Relaxed structures: amorphous SiO2/HfO2 with an oxide layer of 50% Ag and 50% W

Each slab has the added oxide between SiO2 below and HfO2 above. Learned potentials melted, quenched and relaxed it. DFT then relaxed only its middle, for up to 12 steps.

A slab (Ag4Hf24O110Si24W4), relaxed in r2SCAN:
166
Lattice="10.5 0 0 0 10.5 0 0 0 30" pbc="T T F"
O 1.267 0.123 5.405
O 0.49 7.967 5.509
O 6.557 0.323 5.599
O 2.345 2.781 5.577
O 9.202 10.196 5.646
O 3.813 0.568 5.717
O 9.549 5.747 5.898
Si 2.338 1.19 6.034
O 5.148 8.707 6.006
Si 0.176 9.542 5.977
O 1.743 5.409 6.062
O 7.135 4.186 6.223
O 4.388 4.452 6.29
Si 0.481 6.482 6.295
O 7.004 6.656 6.319
Si 5.132 10.328 6.262
Si 2.765 4.144 6.432
Si 7.849 10.387 6.53
Si 8.097 5.47 6.598
Si 6.256 7.944 6.937
Si 5.749 4.013 7.113
O 7.51 8.94 7.201
O 1.971 1.234 7.618
O 0.181 9.492 7.591
O 5.652 2.505 7.667
O 7.8 0.941 7.792
O 5.297 0.058 7.888
O 0.517 6.892 7.869
O 2.685 3.723 8.002
O 8.501 5.274 8.174
O 5.387 7.601 8.268
Si 6.307 1.23 8.439
O 5.978 4.854 8.504
Si 2.272 2.344 8.748
Si 0.326 8.301 8.659
Si 7.347 5.181 9.317
O 9.424 8.166 9.46
O 1.074 2.834 9.726
O 1.316 8.882 9.728
O 3.368 1.679 9.752
Si 5.106 7.915 9.805
O 3.76 8.76 9.945
O 6.456 1.354 10.045
O 7.428 6.613 10.067
O 6.228 8.903 10.425
O 7.602 4.139 10.527
O 4.85 6.577 10.711
Si 8.763 7.348 10.652
Si 2.446 8.902 10.836
Si 1.391 3.49 11.179
O 2.123 4.962 11.151
O 9.782 6.217 11.193
Si 3.219 1.283 11.338
O 2.517 10.336 11.578
Si 6.262 1.292 11.672
O 2.114 7.669 11.821
O 10.466 3.701 11.889
O 8.287 8.275 11.894
O 4.684 1.318 11.971
O 2.298 2.436 12.011
Si 6.776 8.871 11.951
Si 7.289 4.131 12.13
Si 2.183 6.129 12.314
Si 5.102 6.387 12.313
O 6.97 2.566 12.417
Si 10.015 5.165 12.405
O 6.826 10.431 12.383
O 6.031 5.072 12.536
O 5.832 7.795 12.771
O 8.531 4.795 13.015
O 3.66 6.059 13.015
O 0.82 5.795 13.206
O 4.207 1.631 14.765
O 4.783 9.341 15.068
O 5.525 6.473 15.366
Ag 7.538 5.409 15.496
Ag 5.37 3.319 15.802
W 3.93 0.367 15.949
O 7.25 8.68 15.865
O 2.328 9.99 15.94
O 7.768 3.113 15.981
W 5.492 8.013 16.184
Ag 7.462 0.452 16.548
O 9.188 6.387 16.662
O 10.259 8.819 16.71
O 10.407 4.037 16.819
Ag 1.716 2.88 16.975
O 9.657 1.262 17.098
O 5.283 0.175 17.241
O 3.892 8.024 17.201
O 3.289 1.519 17.317
W 8.961 2.942 17.294
Hf 8.544 8.149 17.391
Hf 1.526 8.818 17.48
O 4.852 4.36 17.725
O 6.264 7.772 17.926
Hf 10.188 5.6 18.253
O 1.294 6.938 18.344
O 8.473 4.278 18.56
O 7.962 1.97 18.706
O 3.096 9.719 18.935
O 8.372 9.705 18.893
O 0.674 9.972 18.869
Hf 4.227 1.111 19.137
O 0.104 2.644 19.1
O 8.857 6.87 19.069
O 3.069 3.095 19.183
Hf 9.753 0.823 19.328
O 3.863 6.232 19.327
Hf 4.621 8.276 19.255
W 4.476 4.447 19.43
O 5.488 2.626 19.831
O 5.503 10.173 19.825
O 0.81 4.917 20.091
O 6.138 4.926 20.195
Hf 7.443 3.086 20.353
Hf 2.005 6.513 20.526
O 6.169 7.837 20.495
Hf 1.551 2.949 20.554
Hf 7.63 6.444 20.603
Hf 7.285 9.656 20.602
Hf 1.819 9.818 20.639
O 0.885 8.075 20.826
O 0.615 1.025 20.907
O 3.198 1.105 20.903
O 8.308 1.109 20.971
O 3.414 8.19 20.991
O 3.245 4.593 21.078
O 8.533 4.627 21.109
O 8.546 8.177 21.18
O 2.1 2.887 22.698
O 7.346 2.893 22.703
O 2.091 6.391 22.702
O 7.343 6.386 22.689
O 2.093 9.881 22.704
O 7.346 9.882 22.697
O 4.624 2.885 22.897
O 9.873 2.889 22.892
O 4.617 6.386 22.89
O 9.87 6.389 22.901
O 4.621 9.884 22.892
O 9.872 9.89 22.905
Hf 3.509 1.135 23.183
Hf 8.759 1.139 23.187
Hf 3.507 4.636 23.181
Hf 8.756 4.639 23.182
Hf 3.503 8.136 23.186
Hf 8.758 8.138 23.182
Hf 0.843 2.888 24.281
Hf 6.092 2.886 24.286
Hf 0.841 6.388 24.289
Hf 6.094 6.385 24.273
Hf 0.844 9.887 24.291
Hf 6.092 9.883 24.279
O 7.385 8.133 24.65
O 2.137 1.138 24.654
O 4.946 1.134 24.71
O 7.385 1.135 24.655
O 10.197 1.145 24.715
O 2.136 4.639 24.654
O 4.945 4.637 24.707
O 7.386 4.643 24.654
O 10.195 4.636 24.711
O 2.135 8.138 24.664
O 4.945 8.136 24.706
O 10.194 8.139 24.716

A slab (Ag4Hf24O110Si24W4), relaxed in r2SCAN:
166
Lattice="10.5 0 0 0 10.5 0 0 0 30" pbc="T T F"
O 7.506 3.908 5.303
O 5.923 6.235 5.493
O 10.264 2.8 5.581
Si 8.931 3.667 6.089
O 4.933 3.802 6.136
Si 6.281 4.722 6.064
O 3.517 6.931 6.122
O 5.306 8.948 6.135
O 1.143 0.468 6.211
O 2.437 2.69 6.217
O 4.754 1.205 6.429
O 9.44 5.187 6.399
Si 5.055 7.336 6.359
Si 0.943 2.064 6.496
O 1.452 8.335 6.617
Si 3.985 2.627 6.766
O 1.377 5.684 6.942
Si 2.263 7.018 7.125
Si 4.836 10.209 7.093
Si 1.723 9.815 7.196
O 8.547 2.899 7.472
O 3.308 9.922 7.521
O 6.855 5.044 7.554
Si 10.419 5.594 7.621
O 5.298 7.05 7.946
O 0.447 2.175 8.066
Ag 8.697 0.214 8.213
O 3.798 2.827 8.37
O 10.167 6.987 8.397
O 5.816 10.239 8.399
Si 6.586 6.3 8.538
O 7.691 7.498 8.603
O 1.031 9.946 8.617
Si 9.658 3 8.651
O 2.628 7.058 8.706
O 10.247 4.505 8.803
Si 9.063 7.458 9.496
O 9.383 9.021 9.792
Si 6.094 0.454 9.882
Si 3.822 2.453 9.9
O 7.625 0.715 10.017
O 6.288 5.696 9.994
Si 0.448 9.373 10.021
O 2.687 1.331 10.101
O 5.331 1.917 10.126
O 9.519 2.543 10.178
Si 2.545 7.437 10.262
O 1.048 7.967 10.541
O 3.466 8.711 10.578
O 3.486 3.701 10.818
O 9.063 6.601 10.839
O 5.447 10.138 11.12
O 0.641 10.477 11.142
O 2.883 6.196 11.198
Si 1.86 0.987 11.458
Si 6.382 5.805 11.613
Ag 7.051 2.524 11.732
Si 10.067 2.824 11.742
Si 4.079 9.605 11.781
O 10.204 4.44 11.866
Si 3.528 4.896 11.887
O 1.109 2.295 11.996
O 6.495 7.351 12.043
O 7.646 4.95 12.137
Si 9.16 5.629 12.186
O 3.007 0.222 12.329
O 5.077 5.13 12.253
O 9.044 2.188 12.759
O 4.493 8.716 13.036
O 2.754 4.515 13.223
Ag 8.109 0.428 13.38
Si 5.981 8.14 13.371
O 9.427 6.343 13.574
O 7.021 9.235 13.949
O 5.828 7.274 14.717
W 2.419 4.148 15.034
O 2.481 2.4 15.268
O 0.84 4.904 15.396
Hf 9.642 6.148 15.629
O 8.536 4.273 15.711
Ag 3.681 0.753 15.864
O 3.64 4.858 15.985
O 0.505 7.751 15.976
W 6.497 8.616 15.989
O 5.085 9.685 15.992
O 7.988 7.13 16.254
O 7.742 9.836 16.468
O 10.246 2.423 16.73
O 1.037 10.485 16.742
O 3.081 7.993 17.13
W 1.436 8.686 17.227
O 7.701 1.908 17.337
W 8.642 3.401 17.284
Si 0.538 1.32 17.628
O 9.726 5.546 17.621
O 5.977 7.865 17.605
O 1.819 2.043 18.306
O 7.415 4.45 18.256
Hf 7.656 6.62 18.345
Hf 7.974 10.478 18.462
O 0.597 8.125 18.637
O 9.932 0.68 18.681
O 8.518 8.562 18.703
O 2.71 9.833 18.694
Hf 4.411 8.736 18.801
O 5.938 10.236 18.928
O 9.621 3.314 19.053
O 2.014 4.841 19.146
Hf 10.464 5.188 19.534
O 6.157 6.194 19.531
O 5.765 2.587 19.633
O 3.739 7.325 19.89
Hf 2.312 2.927 20.036
O 8.855 6.336 19.98
O 7.844 1.043 20.268
Hf 6.193 4.367 20.269
O 3.658 1.54 20.55
Hf 9.592 8.161 20.503
Hf 5.666 0.861 20.58
Hf 2.327 10.421 20.588
O 0.981 1.477 20.73
Hf 9.464 2.131 20.711
Hf 2.687 5.98 20.674
O 0.8 6.606 20.736
O 4.048 4.299 20.915
O 4.295 9.621 20.877
O 0.661 3.864 21.03
O 7.93 3.685 21.075
O 7.982 9.026 21.135
O 0.754 9.264 21.071
O 2.536 0.115 22.674
O 6.037 0.119 22.674
O 9.537 0.114 22.675
O 2.535 5.362 22.657
O 6.033 5.366 22.657
O 9.539 5.363 22.661
O 2.536 2.833 22.858
O 6.038 2.837 22.86
O 9.54 2.833 22.856
O 2.535 8.088 22.865
O 6.038 8.091 22.868
O 9.536 8.087 22.864
Hf 0.788 3.949 23.139
Hf 4.286 3.949 23.139
Hf 7.79 3.949 23.137
Hf 0.786 9.201 23.156
Hf 4.286 9.201 23.156
Hf 7.788 9.203 23.158
Hf 2.535 6.608 24.247
Hf 6.036 6.609 24.247
Hf 9.536 6.611 24.248
Hf 2.537 1.365 24.256
Hf 6.038 1.367 24.255
Hf 9.539 1.367 24.255
O 0.79 0.068 24.632
O 4.288 0.067 24.631
O 7.788 0.069 24.632
O 0.79 5.313 24.616
O 4.285 5.312 24.615
O 7.785 5.314 24.61
O 0.787 2.511 24.674
O 4.286 2.51 24.672
O 7.79 2.512 24.67
O 0.784 7.755 24.678
O 4.285 7.753 24.676
O 7.787 7.755 24.68

A slab (Ag4Hf24O110Si24W4), relaxed in r2SCAN:
166
Lattice="10.5 0 0 0 10.5 0 0 0 30" pbc="T T F"
O 0.204 5.249 5.445
O 2.096 7.242 5.578
O 9.776 2.42 5.7
O 7.091 1.838 5.845
O 10 7.893 5.8
O 7.37 8.236 5.783
O 4.869 7.239 5.914
O 8.949 10.359 5.909
Si 0.604 6.722 6.065
Si 8.625 1.405 6.331
Si 10.411 3.842 6.282
O 4.255 3.054 6.45
Si 3.409 7.758 6.423
Si 8.78 8.806 6.382
O 3.461 9.398 6.447
Si 6.324 7.329 6.636
Si 5.748 2.313 6.733
O 7.015 5.874 6.825
O 1.421 3.504 6.865
O 9.135 4.276 7.194
O 5.224 0.851 7.254
O 2.651 1.291 7.441
Si 2.862 2.906 7.371
Si 3.783 0.12 7.478
O 6.499 3.457 7.605
Si 7.624 4.631 7.649
O 0.657 6.54 7.683
O 3.221 7.095 7.901
O 8.755 1.414 7.975
O 8.639 8.682 8.03
O 6.136 8.044 8.099
Si 1.826 6.92 8.724
O 3.176 3.6 8.83
O 3.758 9.966 8.939
Si 7.291 8.768 8.989
O 7.843 4.937 9.213
O 7.026 10.352 9.237
Si 8.167 1.156 9.446
O 1.565 8.374 9.378
O 1.778 5.64 9.729
O 7.251 2.383 10.014
Si 2.196 4.094 10.043
Si 2.499 9.575 9.969
O 1.569 0.38 10.133
O 0.986 2.998 10.187
Si 7.065 4.008 10.314
O 5.495 4.431 10.308
O 9.517 1.059 10.355
O 7.56 8.039 10.4
Si 0.569 1.5 10.747
Ag 5.366 0.628 10.855
O 4.179 6.629 11.229
O 3.121 9.005 11.326
O 3.125 4.183 11.372
Si 4.494 5.049 11.449
O 7.66 4.388 11.751
Si 7.149 8.16 11.976
O 5.623 8.715 11.965
Si 4.139 8.018 12.104
O 0.772 1.528 12.34
O 3.806 0.896 12.377
O 8.101 9.232 12.703
O 5.29 4.953 12.848
O 7.25 6.752 12.761
Si 6.899 5.173 12.964
O 6.015 2.154 13.139
O 8.96 2.191 13.363
O 3.794 7.83 13.642
Si 10.357 1.502 13.671
W 4.474 1.406 13.922
O 10.079 10.395 14.013
Si 8.595 9.675 14.198
O 7.425 4.538 14.328
O 3.307 2.564 14.493
Hf 7.414 2.501 14.574
O 7.576 0.279 14.821
O 4.507 10.358 14.947
O 0.528 2.149 14.994
Ag 9.147 5.921 15.135
O 8.825 8.408 15.162
Hf 4.075 7.825 15.617
O 5.811 1.974 15.693
O 0.537 4.712 15.774
O 4.879 6.024 15.763
Ag 0.451 9.841 16.032
O 2.252 7.032 16.077
Ag 3.787 3.76 16.242
O 6.049 8.594 16.181
O 8.709 2.748 16.284
Hf 6.108 0.097 16.437
W 10.425 3.101 16.585
O 7.322 6.165 16.779
Si 5.769 5.832 17.119
Hf 7.981 8.029 17.081
O 3.396 9.101 17.184
Hf 1.064 6.105 17.27
O 7.876 10.202 17.475
O 9.941 7.361 17.606
O 0.62 1.901 17.687
O 5.501 4.385 17.791
O 2.374 4.486 17.98
O 10.259 4.346 18.067
O 5.171 6.986 18.131
O 0.864 9.839 18.093
O 5.639 0.612 18.328
W 2.531 9.135 18.749
O 1.68 7.44 18.844
O 7.71 7.896 19.034
O 2.715 0.493 19.249
O 7.761 4.003 19.292
Hf 7.753 0.481 19.395
Hf 0.48 0.75 19.666
O 9.264 1.855 19.666
W 2.636 4.14 19.742
Hf 10.097 7.902 19.728
O 4 2.72 19.844
Hf 5.862 4.025 19.769
O 4.07 9.016 19.838
Hf 5.875 7.683 19.855
O 9.326 9.809 19.862
Hf 4.642 0.714 20.027
Hf 9.525 4.17 19.966
O 3.986 5.243 20.02
O 9.451 6.11 20.166
O 1.358 2.604 20.342
O 6.447 2.027 20.36
O 1.411 5.319 20.366
O 1.242 9.312 20.438
O 6.476 9.675 20.419
O 6.443 5.882 20.467
O 0.04 0.61 22.03
O 5.289 0.609 22.031
O 0.04 4.109 22.027
O 5.289 4.109 22.032
O 0.039 7.615 22.029
O 5.29 7.608 22.029
O 2.568 0.613 22.224
O 7.818 0.607 22.229
O 2.568 4.112 22.226
O 7.816 4.106 22.226
O 2.567 7.614 22.221
O 7.817 7.61 22.227
Hf 1.454 2.362 22.512
Hf 6.702 2.356 22.516
Hf 1.454 5.864 22.509
Hf 6.703 5.858 22.514
Hf 1.451 9.364 22.51
Hf 6.703 9.359 22.515
Hf 4.037 0.61 23.616
Hf 9.291 0.608 23.617
Hf 4.039 4.111 23.617
Hf 9.29 4.108 23.613
Hf 4.037 7.612 23.613
Hf 9.29 7.611 23.615
O 0.085 2.362 23.985
O 2.892 2.363 24.041
O 5.334 2.359 23.989
O 8.143 2.359 24.043
O 0.086 5.863 23.983
O 2.893 5.864 24.036
O 5.336 5.863 23.989
O 8.145 5.858 24.038
O 0.081 9.364 23.985
O 2.887 9.363 24.04
O 5.328 9.359 23.983
O 8.139 9.36 24.048

A slab (Ag4Hf24O110Si24W4), relaxed in r2SCAN:
166
Lattice="10.5 0 0 0 10.5 0 0 0 29" pbc="T T F"
O 7.592 0.254 5.016
O 5.003 0.852 5.007
O 8.409 8.034 5.022
O 10.147 10.115 5.242
O 2.281 0.068 5.293
O 7.334 5.437 5.394
O 4.732 4.597 5.456
Si 8.635 9.6 5.544
O 6.743 2.852 5.562
Si 6.46 1.243 5.677
O 2.041 4.934 5.73
Si 3.574 0.929 5.805
O 3.147 2.494 5.76
O 9.927 5.965 5.827
Si 8.407 6.592 5.852
Si 6.264 4.363 6.012
Si 3.355 4.049 6.145
Si 0.918 10.482 6.191
Si 0.693 5.272 6.598
O 0.814 1.424 6.913
O 8.428 9.501 7.153
O 3.861 0.274 7.281
O 6.341 0.931 7.269
O 0.218 3.897 7.263
O 7.872 6.981 7.344
O 0.94 9.397 7.395
O 5.873 8.886 7.46
O 6.105 4.55 7.644
O 3.555 4.084 7.771
O 1.153 6.205 7.825
Si 7.405 8.448 7.849
Si 5.293 10.36 7.921
Si 0.314 2.493 8.004
O 9.287 2.164 8.397
Si 4.897 4.13 8.684
Si 0.502 9.456 9.023
O 1.267 2.543 9.307
O 5.329 2.748 9.425
Si 0.87 6.401 9.419
O 7.68 8.62 9.423
O 0.238 7.908 9.517
O 5.028 10.339 9.478
O 9.831 0.021 9.613
O 4.732 5.43 9.648
Si 8.987 1.447 9.8
O 1.81 9.944 9.835
O 10.315 5.25 9.965
O 7.423 1.382 10.184
O 2.248 6.23 10.341
O 3.184 3.734 10.63
Si 3.551 5.32 10.746
Si 6.099 2.182 10.755
O 9.45 2.651 10.828
Si 1.909 2.792 10.764
Si 7.463 8.331 10.993
Si 9.967 4.155 11.14
Si 5.03 10.041 11.06
O 7.65 6.738 11.215
O 5.914 8.729 11.31
Si 2.147 10.298 11.374
O 2.245 1.422 11.491
O 5.411 1.007 11.65
O 6.166 3.463 11.749
O 0.946 3.736 11.734
O 3.599 9.653 11.67
O 8.335 9.167 12.068
O 4.269 5.44 12.203
O 9.08 4.82 12.284
O 1.173 9.744 12.504
Si 8.048 6.028 12.627
Si 5.471 4.451 12.865
O 6.674 5.467 13.287
O 8.697 7.142 13.568
Ag 1.43 3.932 13.815
O 6.364 9.267 13.904
Ag 4.999 7.569 13.989
W 8.102 8.994 14.047
O 4.894 3.726 14.156
O 8.682 0.125 14.442
Hf 1.403 9.758 14.464
O 2.985 0.555 14.912
O 10.388 8.553 14.974
Ag 5.12 0.439 15.114
O 0.531 0.879 15.185
O 8.344 2.852 15.218
O 9.011 5.293 15.301
O 3.917 6.174 15.31
O 2.675 8.386 15.344
O 2.449 3.631 15.56
O 7.894 8.2 15.726
Hf 4.286 4.26 16.042
Hf 9.252 1.254 16.143
O 1.065 6.268 16.139
Hf 9.567 7.117 16.14
Hf 2.203 1.763 16.303
W 8.072 4.191 16.426
O 6.344 4.581 16.399
O 6.955 0.472 16.521
W 2.642 6.97 16.486
O 0.312 2.288 17.133
O 4.045 2.616 17.297
O 3.507 5.578 17.641
O 9.493 0.025 17.654
O 8.337 2.828 17.738
O 8.737 5.501 17.692
O 2.224 0.472 17.878
O 9.965 7.763 17.984
O 2.503 7.924 18.032
W 6.418 10.161 18.038
O 4.713 9.652 18.075
O 7.424 8.796 18.61
Hf 0.628 1.429 18.918
O 1.951 2.758 19.234
O 6.664 0.808 19.337
Hf 9.53 9.341 19.254
Hf 3.984 2.634 19.353
O 5.974 3.255 19.406
O 1.062 5.778 19.358
Hf 9.675 5.993 19.407
Hf 2.934 9.618 19.429
Hf 2.93 6.086 19.634
O 0.928 9.874 19.634
Hf 7.741 2.651 19.757
O 9.314 0.996 20.086
O 3.869 0.759 20.163
O 9.001 4.242 20.187
O 3.827 4.452 20.232
O 3.813 7.845 20.206
O 9.132 7.674 20.326
Ag 6.501 7.638 20.512
O 2.543 2.558 21.875
O 7.792 2.562 21.886
O 2.541 6.062 21.879
O 7.788 6.064 21.892
O 2.539 9.553 21.875
O 7.786 9.557 21.888
O 5.072 2.557 22.076
O 10.319 2.559 22.08
O 5.071 6.058 22.073
O 10.317 6.059 22.08
O 5.068 9.555 22.081
O 10.315 9.555 22.084
Hf 3.959 0.806 22.358
Hf 9.207 0.807 22.37
Hf 3.957 4.307 22.358
Hf 9.205 4.308 22.373
Hf 3.954 7.805 22.361
Hf 9.201 7.807 22.374
Hf 1.297 2.555 23.463
Hf 6.542 2.556 23.47
Hf 1.292 6.056 23.466
Hf 6.536 6.056 23.473
Hf 1.295 9.553 23.465
Hf 6.54 9.555 23.473
O 2.59 0.804 23.829
O 7.837 0.809 23.841
O 2.59 4.303 23.832
O 7.836 4.304 23.847
O 2.59 7.809 23.839
O 0.15 0.807 23.892
O 5.395 0.808 23.892
O 0.149 4.309 23.894
O 5.393 4.309 23.89
O 0.148 7.804 23.897
O 5.393 7.803 23.892
O 7.836 7.811 23.853

A slab (Ag4Hf24O110Si24W4), relaxed in r2SCAN:
166
Lattice="10.5 0 0 0 10.5 0 0 0 30" pbc="T T F"
O 1.678 7.81 5.361
O 2.26 10.498 5.593
O 1.025 2.388 5.803
O 9.948 6.637 5.826
O 1.518 5.007 5.858
O 4.038 8.484 6.013
O 7.526 5.428 6.132
Si 1.042 6.544 6.142
Si 2.509 8.99 6.119
Si 2.102 1.363 6.469
O 3.497 2.172 6.458
O 5.747 3.474 6.533
O 5.216 6.1 6.493
O 5.687 0.768 6.619
Si 0.705 3.779 6.578
O 9.637 4.157 6.551
Si 9.001 5.64 6.68
Si 6.244 4.941 6.979
Si 4.938 7.596 7.021
Si 4.978 2.168 7.073
O 6.199 8.6 7.293
O 1.365 6.654 7.741
O 2.074 9.091 7.671
Si 6.011 10.142 7.76
O 1.629 1.094 8.017
O 0.963 3.523 8.18
O 8.922 6.267 8.172
O 7.383 0.137 8.428
O 4.189 7.248 8.389
O 9.574 1.588 8.477
O 6.573 4.87 8.586
O 4.911 2.234 8.716
Si 1.471 7.997 8.667
Si 0.591 2.062 8.82
O 4.709 10.22 8.786
O 10.448 8.305 9.094
Si 8.236 1.189 9.296
Si 9.23 7.238 9.447
O 7.481 2.587 9.534
O 3.425 5.029 9.604
Si 3.613 6.663 9.748
Si 4.619 1.034 9.767
Si 7.03 4.07 9.924
O 2.325 7.625 9.989
O 7.889 7.826 10.01
O 0.716 1.89 10.405
O 10.065 6.398 10.647
O 8.574 0.496 10.712
O 3.367 1.53 10.688
O 5.734 0.709 10.903
O 5.722 4.01 10.868
O 8.193 4.674 10.886
Si 4.334 4.805 10.969
O 4.527 6.452 11.119
Si 9.56 5.185 11.581
O 0.204 4.062 11.662
Si 0.457 2.495 11.871
O 3.482 3.952 12.026
Si 3.305 2.346 12.125
Ag 7.825 8.21 12.079
Ag 0.309 8.328 12.066
Si 8.642 0.617 12.315
Si 5.64 0.662 12.52
O 9.664 1.866 12.626
O 2.528 7.989 12.632
O 1.804 2.192 12.72
O 7.167 0.912 12.99
O 4.524 1.743 13.021
O 5.035 9.713 13.029
O 9.246 9.784 12.98
O 9.434 5.699 13.125
W 3.343 9.089 13.695
O 2.171 10.333 13.962
O 5.742 5.191 14.475
Ag 10.169 0.218 14.742
Si 9.739 5.502 14.716
O 8.912 4.184 15.249
O 0.713 5.192 15.291
O 3.38 8.332 15.311
O 9.127 6.825 15.416
O 3.324 4.447 15.605
O 0.6 8.481 15.942
O 5.251 2.812 16.033
W 5.093 4.826 16.006
O 3.862 0.303 16.082
O 8.06 9.163 16.2
Ag 6.173 8.089 16.262
O 0.866 0.61 16.453
O 4.651 6.525 16.594
Hf 2.231 9.598 16.625
Si 4.294 1.72 16.691
Hf 1.704 4.124 16.677
W 9.47 8.216 16.715
O 6.956 4.709 16.823
W 8.488 3.791 17.029
O 7.774 2.164 17.147
O 10.431 3.034 17.157
O 2.937 2.445 17.305
O 9.203 7.012 18.058
O 2.506 8.158 18.119
O 9.953 9.501 18.077
O 5.012 1.255 18.165
Hf 0.266 1.215 18.254
O 4.904 4.817 18.337
O 2.123 5.221 18.276
O 2.041 0.045 18.556
O 8.869 4.536 18.625
Hf 3.888 6.737 18.611
O 5.623 7.81 18.623
Hf 6.999 1.276 18.884
O 8.96 0.979 19.154
Hf 3.281 1.567 19.337
O 1.411 2.551 19.442
Hf 9.05 6.207 19.913
O 6.705 2.745 19.976
Hf 5.53 4.314 20.124
Hf 2.035 9.082 20.115
Hf 9.279 9.509 20.072
Hf 2.009 4.355 20.157
O 0.184 8.046 20.215
O 6.93 10.263 20.245
O 7.924 7.93 20.283
O 3.801 3.111 20.376
O 3.815 8.061 20.354
Hf 5.933 8.447 20.415
O 3.718 5.575 20.537
O 0.431 0.106 20.582
O 3.586 0.159 20.642
O 0.297 5.372 20.609
O 7.152 5.544 20.599
O 2.013 4.231 22.267
O 5.516 4.232 22.269
O 9.016 4.233 22.271
O 2.015 9.482 22.256
O 5.513 9.484 22.257
O 9.016 9.487 22.255
O 2.014 1.508 22.451
O 5.515 1.508 22.454
O 9.015 1.512 22.452
O 2.015 6.755 22.462
O 5.516 6.756 22.46
O 9.016 6.758 22.451
Hf 0.264 0.393 22.738
Hf 3.764 0.392 22.737
Hf 7.265 0.395 22.737
Hf 0.264 5.641 22.751
Hf 3.765 5.642 22.752
Hf 7.266 5.641 22.753
Hf 2.015 2.974 23.847
Hf 5.515 2.974 23.849
Hf 2.015 8.23 23.843
Hf 5.516 8.23 23.843
Hf 9.016 8.229 23.838
Hf 9.015 2.974 23.851
O 0.266 4.267 24.223
O 3.764 4.267 24.222
O 7.264 4.267 24.225
O 0.264 9.52 24.209
O 3.763 9.521 24.21
O 7.261 9.52 24.206
O 0.265 1.825 24.269
O 3.763 1.825 24.267
O 7.265 1.825 24.271
O 0.26 7.08 24.273
O 3.765 7.08 24.276
O 7.269 7.081 24.273
